Relaxed point defects in SiC (P63mc)

Each is one defect in a periodic cell, named by the atoms that it adds and removes. Nearby atoms may have rearranged, and its site needn't be the most stable one. Unless it was free, the lattice is the bulk crystal's, which may come from another functional.

B in place of one C atom (BC31Si32, charge +2, atomic moments summing to 1.8 μB), relaxed in r2SCAN:
64
Lattice="7.6884 2.6633 -5.0481 -1.5377 7.9901 -5.0481 7.6884 2.6633 5.0481" pbc="T T T"
C 4.607 9.745 -8.188
C 7.7 9.742 -8.187
Si 3.061 8.87 -7.541
Si 6.154 8.872 -7.543
C 4.615 6.216 -5.654
C 7.69 6.23 -5.66
C 3.08 8.875 -5.658
C 6.154 8.879 -5.657
C 9.23 8.879 -5.656
C 10.767 11.541 -5.657
Si 7.694 4.435 -5.163
Si 4.605 4.445 -5.031
Si 0.005 7.093 -5.028
Si 3.079 7.101 -5.024
Si 6.143 7.108 -5.029
Si 9.234 7.109 -5.03
Si 4.617 9.755 -5.024
Si 7.689 9.755 -5.022
Si 10.765 9.768 -5.03
Si 12.301 12.422 -5.031
C 1.539 4.44 -3.136
C 4.584 4.446 -3.14
B 7.692 4.44 -3.089
C 10.792 4.444 -3.141
C 3.074 7.105 -3.133
C 6.132 7.126 -3.138
C 9.242 7.121 -3.139
C 12.296 7.11 -3.134
C 4.614 9.767 -3.136
C 7.688 9.763 -3.133
C 10.768 9.765 -3.138
C 13.832 9.768 -3.132
Si 3.06 3.545 -2.492
Si 6.052 3.503 -2.473
Si 9.327 3.497 -2.478
Si -0.002 3.554 -2.521
Si 1.556 6.202 -2.495
Si 4.608 6.219 -2.493
Si 10.771 6.217 -2.495
Si 7.683 6.326 -2.469
Si 3.096 8.87 -2.496
Si 6.149 8.897 -2.493
Si 9.227 8.897 -2.492
Si 12.303 8.878 -2.495
C 1.558 0.877 -0.617
C 6.139 3.546 -0.597
C 9.24 3.545 -0.597
C 3.077 3.55 -0.607
C 4.614 6.216 -0.608
C 7.689 6.23 -0.594
C 10.765 6.214 -0.609
C 13.827 6.208 -0.614
C 6.154 8.879 -0.607
C 9.231 8.879 -0.609
Si 3.089 1.778 0.018
Si 4.603 4.45 0.028
Si 7.689 4.439 0.013
Si 10.776 4.447 0.025
Si 6.138 7.108 0.03
Si 9.238 7.107 0.025
C 7.688 4.441 1.91
C 10.768 4.444 1.913
Si 6.147 3.555 2.526
Si 9.229 3.552 2.524

B in place of one C atom (BC77Si78, charge -1), relaxed in r2SCAN:
156
Lattice="10.7638 2.6633 5.0481 6.1507 5.3267 -10.0961 -1.5377 7.9901 10.0961" pbc="T T T"
Si 7.705 6.207 -7.539
C 10.767 6.215 -5.654
C 4.593 6.205 -5.627
C 7.705 6.205 -5.627
Si 4.608 4.441 -5.022
Si 7.691 4.441 -5.021
Si 6.149 7.104 -5.047
Si 9.226 7.099 -5.022
Si 12.301 7.103 -5.029
C 4.613 4.436 -3.124
C 7.686 4.438 -3.123
C 6.15 7.104 -3.134
C 9.227 7.104 -3.124
C 12.297 7.101 -3.131
C 15.356 7.079 -3.128
C 7.689 9.767 -3.124
C 10.752 9.766 -3.131
C 13.808 9.761 -3.129
Si 3.074 3.551 -2.501
Si 6.149 3.552 -2.5
Si 4.615 6.216 -2.504
Si 7.684 6.218 -2.506
Si 10.763 6.216 -2.504
Si 13.835 6.208 -2.505
Si 6.148 8.878 -2.505
Si 9.222 8.88 -2.502
Si 12.291 8.882 -2.507
Si 15.36 8.869 -2.491
C 1.549 0.882 -0.636
C 3.07 3.55 -0.605
C 6.149 3.551 -0.604
C 4.611 6.215 -0.604
C 7.686 6.216 -0.607
C 10.761 6.215 -0.608
C 13.835 6.213 -0.607
C 6.149 8.881 -0.604
C 9.225 8.879 -0.606
C 12.296 8.878 -0.607
C 4.613 11.548 -0.604
C 7.69 11.541 -0.606
C 10.765 11.541 -0.608
C 13.842 11.54 -0.605
Si 3.069 1.77 0.026
Si 1.528 4.437 0.026
Si 4.607 4.436 0.022
Si 7.685 4.44 0.02
Si 10.762 4.439 0.021
Si 3.074 7.105 0.022
Si 6.149 7.104 0.02
Si 9.223 7.103 0.019
Si 12.301 7.103 0.018
Si 4.613 9.774 0.023
Si 7.689 9.767 0.022
Si 10.763 9.764 0.021
Si 13.837 9.762 0.026
Si 6.153 12.438 0.027
Si 9.227 12.43 0.02
Si 12.306 12.426 0.018
B 0 1.776 1.926
C 3.107 1.771 1.92
C 4.611 4.44 1.919
C 7.686 4.442 1.911
C 10.765 4.439 1.912
C 1.548 4.47 1.92
C 3.08 7.114 1.918
C 6.151 7.103 1.918
C 9.225 7.103 1.911
C 12.305 7.106 1.911
C 4.615 9.77 1.92
C 7.694 9.758 1.918
C 10.765 9.764 1.918
C 13.838 9.769 1.925
C 6.172 12.406 1.921
C 9.232 12.427 1.917
C 12.303 12.428 1.917
C 15.373 12.432 1.925
Si 3.066 3.547 2.541
Si 9.221 3.55 2.538
Si 6.15 3.553 2.543
Si 1.544 6.223 2.543
Si 4.612 6.215 2.545
Si 7.689 6.215 2.546
Si 10.765 6.22 2.537
Si 3.077 8.884 2.543
Si 6.151 8.88 2.545
Si 9.227 8.875 2.545
Si 12.303 8.879 2.547
Si 7.692 11.535 2.543
Si 10.765 11.541 2.543
Si 13.839 11.543 2.548
Si 4.614 11.554 2.541
Si 9.237 14.207 2.542
Si 12.307 14.205 2.544
C 3.069 3.55 4.443
C 9.213 3.547 4.413
C 6.146 3.552 4.44
C 1.539 6.221 4.442
C 4.611 6.216 4.443
C 7.69 6.215 4.442
C 10.763 6.228 4.412
C 3.076 8.882 4.441
C 6.15 8.879 4.443
C 9.225 8.88 4.441
C 12.302 8.881 4.442
C 4.612 11.546 4.444
C 7.69 11.54 4.442
C 10.765 11.541 4.44
C 13.839 11.545 4.444
C 12.301 14.205 4.44
C -0.002 3.574 4.469
Si 1.533 4.443 5.074
Si 4.606 4.437 5.067
Si 7.692 4.434 5.072
Si 10.764 4.439 5.055
Si 3.074 7.106 5.068
Si 6.153 7.101 5.069
Si 9.233 7.1 5.074
Si 1.537 9.768 5.067
Si 4.613 9.772 5.067
Si 7.689 9.767 5.07
Si 10.763 9.765 5.069
Si 9.226 12.429 5.065
Si 12.301 12.431 5.07
Si 13.837 15.102 5.074
C 0.001 7.097 6.959
C 3.075 7.104 6.966
C 6.152 7.103 6.966
C 9.215 7.132 6.967
C 1.541 9.767 6.959
C 4.614 9.767 6.965
C 7.684 9.776 6.966
C 10.762 9.77 6.965
C 9.223 12.431 6.963
C 12.295 12.423 6.966
Si 1.538 6.214 7.594
Si 4.613 6.216 7.59
Si 7.698 6.21 7.588
Si 10.763 6.234 7.606
Si 0.006 8.874 7.585
Si 3.076 8.88 7.592
Si 6.151 8.878 7.59
Si 9.22 8.884 7.591
Si 7.685 11.546 7.594
Si 10.76 11.54 7.591
C 3.078 8.879 9.488
C 6.153 8.878 9.488
C 9.224 8.883 9.488
C 7.686 11.543 9.489
C 10.762 11.544 9.487
Si 9.228 7.107 10.122
Si 4.615 9.764 10.118
Si 7.689 9.766 10.116
Si 10.763 9.766 10.114
C 4.626 9.766 12.013
C 7.692 9.763 12.009
Si 9.227 8.88 12.644

B in place of one C atom (BC77Si78, atomic moments summing to 0.6 μB), loosely relaxed in r2SCAN:
156
Lattice="10.7638 2.6633 5.0481 6.1507 5.3267 -10.0961 -1.5377 7.9901 10.0961" pbc="T T T"
Si 7.708 6.167 -7.508
C 10.763 6.216 -5.652
C 4.599 6.198 -5.631
C 7.697 6.203 -5.628
Si 4.609 4.429 -5.012
Si 7.686 4.43 -5.013
Si 6.145 7.114 -5.033
Si 9.23 7.109 -5.018
Si 12.303 7.105 -5.027
C 4.612 4.435 -3.12
C 7.684 4.439 -3.122
C 6.148 7.106 -3.132
C 9.226 7.106 -3.125
C 12.302 7.099 -3.13
C 15.361 7.064 -3.129
C 7.694 9.771 -3.12
C 10.768 9.766 -3.13
C 13.848 9.761 -3.132
Si 3.072 3.55 -2.5
Si 6.149 3.549 -2.496
Si 4.613 6.215 -2.501
Si 7.685 6.218 -2.504
Si 10.762 6.215 -2.502
Si 13.83 6.194 -2.502
Si 15.362 8.811 -2.467
Si 6.15 8.881 -2.502
Si 9.227 8.88 -2.497
Si 12.301 8.871 -2.5
C 1.545 0.883 -0.635
C 3.07 3.552 -0.603
C 6.147 3.55 -0.603
C 4.612 6.215 -0.604
C 7.686 6.217 -0.61
C 10.763 6.217 -0.608
C 13.836 6.21 -0.607
C 6.15 8.88 -0.605
C 9.227 8.88 -0.604
C 12.3 8.88 -0.607
C 4.612 11.545 -0.603
C 7.687 11.544 -0.603
C 10.763 11.543 -0.604
C 13.844 11.542 -0.602
Si 3.063 1.776 0.019
Si 1.531 4.444 0.022
Si 4.609 4.438 0.024
Si 7.684 4.441 0.018
Si 10.762 4.44 0.017
Si 3.075 7.105 0.023
Si 6.15 7.103 0.021
Si 9.224 7.103 0.017
Si 12.303 7.103 0.019
Si 4.613 9.768 0.023
Si 7.687 9.766 0.021
Si 10.763 9.768 0.023
Si 13.835 9.768 0.029
Si 6.148 12.434 0.02
Si 9.224 12.431 0.022
Si 12.303 12.43 0.021
B -0.012 1.81 1.903
C 3.067 1.778 1.918
C 4.612 4.44 1.92
C 7.683 4.441 1.91
C 10.763 4.439 1.909
C 1.557 4.484 1.918
C 3.084 7.115 1.919
C 6.153 7.1 1.918
C 9.223 7.102 1.909
C 12.306 7.105 1.91
C 4.617 9.762 1.92
C 7.691 9.758 1.918
C 10.764 9.766 1.918
C 13.838 9.769 1.923
C 6.156 12.409 1.921
C 9.225 12.428 1.919
C 12.3 12.429 1.918
C 15.373 12.434 1.926
Si 9.22 3.548 2.528
Si 3.065 3.56 2.548
Si 6.149 3.553 2.545
Si 1.548 6.234 2.545
Si 4.613 6.217 2.546
Si 7.69 6.214 2.544
Si 10.765 6.223 2.529
Si 3.078 8.88 2.546
Si 6.152 8.873 2.547
Si 9.229 8.874 2.545
Si 12.302 8.879 2.546
Si 4.61 11.528 2.55
Si 7.695 11.528 2.549
Si 10.765 11.54 2.546
Si 12.301 14.203 2.545
Si 13.839 11.545 2.55
Si 9.227 14.2 2.551
C 9.212 3.542 4.409
C 3.071 3.554 4.447
C 6.15 3.553 4.442
C 1.541 6.223 4.444
C 4.613 6.217 4.444
C 7.691 6.214 4.442
C 10.765 6.234 4.405
C 3.076 8.88 4.443
C 6.15 8.876 4.444
C 9.225 8.881 4.441
C 12.302 8.884 4.441
C 4.611 11.538 4.448
C 7.687 11.539 4.444
C 10.761 11.543 4.442
C 13.839 11.545 4.445
C 12.299 14.203 4.441
C 0.002 3.578 4.475
Si 10.758 4.451 5.023
Si 4.614 4.442 5.069
Si 7.698 4.437 5.065
Si 1.538 4.451 5.081
Si 3.076 7.106 5.071
Si 6.154 7.099 5.071
Si 9.233 7.103 5.066
Si 1.537 9.764 5.069
Si 4.613 9.762 5.074
Si 7.688 9.764 5.071
Si 10.763 9.767 5.07
Si 9.224 12.429 5.072
Si 12.299 12.428 5.071
Si 13.836 15.097 5.068
C 0 7.098 6.961
C 3.079 7.102 6.969
C 6.159 7.097 6.969
C 9.223 7.13 6.966
C 1.541 9.766 6.962
C 4.614 9.763 6.97
C 7.684 9.774 6.967
C 10.764 9.771 6.966
C 9.223 12.431 6.967
C 12.296 12.418 6.967
Si 1.539 6.217 7.596
Si 4.618 6.215 7.595
Si 7.706 6.213 7.596
Si 10.782 6.263 7.617
Si 0.003 8.874 7.579
Si 3.076 8.877 7.595
Si 6.153 8.876 7.594
Si 9.224 8.891 7.592
Si 7.685 11.545 7.595
Si 10.759 11.54 7.593
C 3.071 8.881 9.493
C 6.148 8.879 9.491
C 9.223 8.885 9.49
C 7.685 11.544 9.489
C 10.762 11.543 9.489
Si 9.227 7.112 10.127
Si 4.609 9.766 10.118
Si 7.686 9.767 10.113
Si 10.763 9.766 10.115
C 4.609 9.767 12.015
C 7.685 9.763 12.006
Si 9.224 8.881 12.642
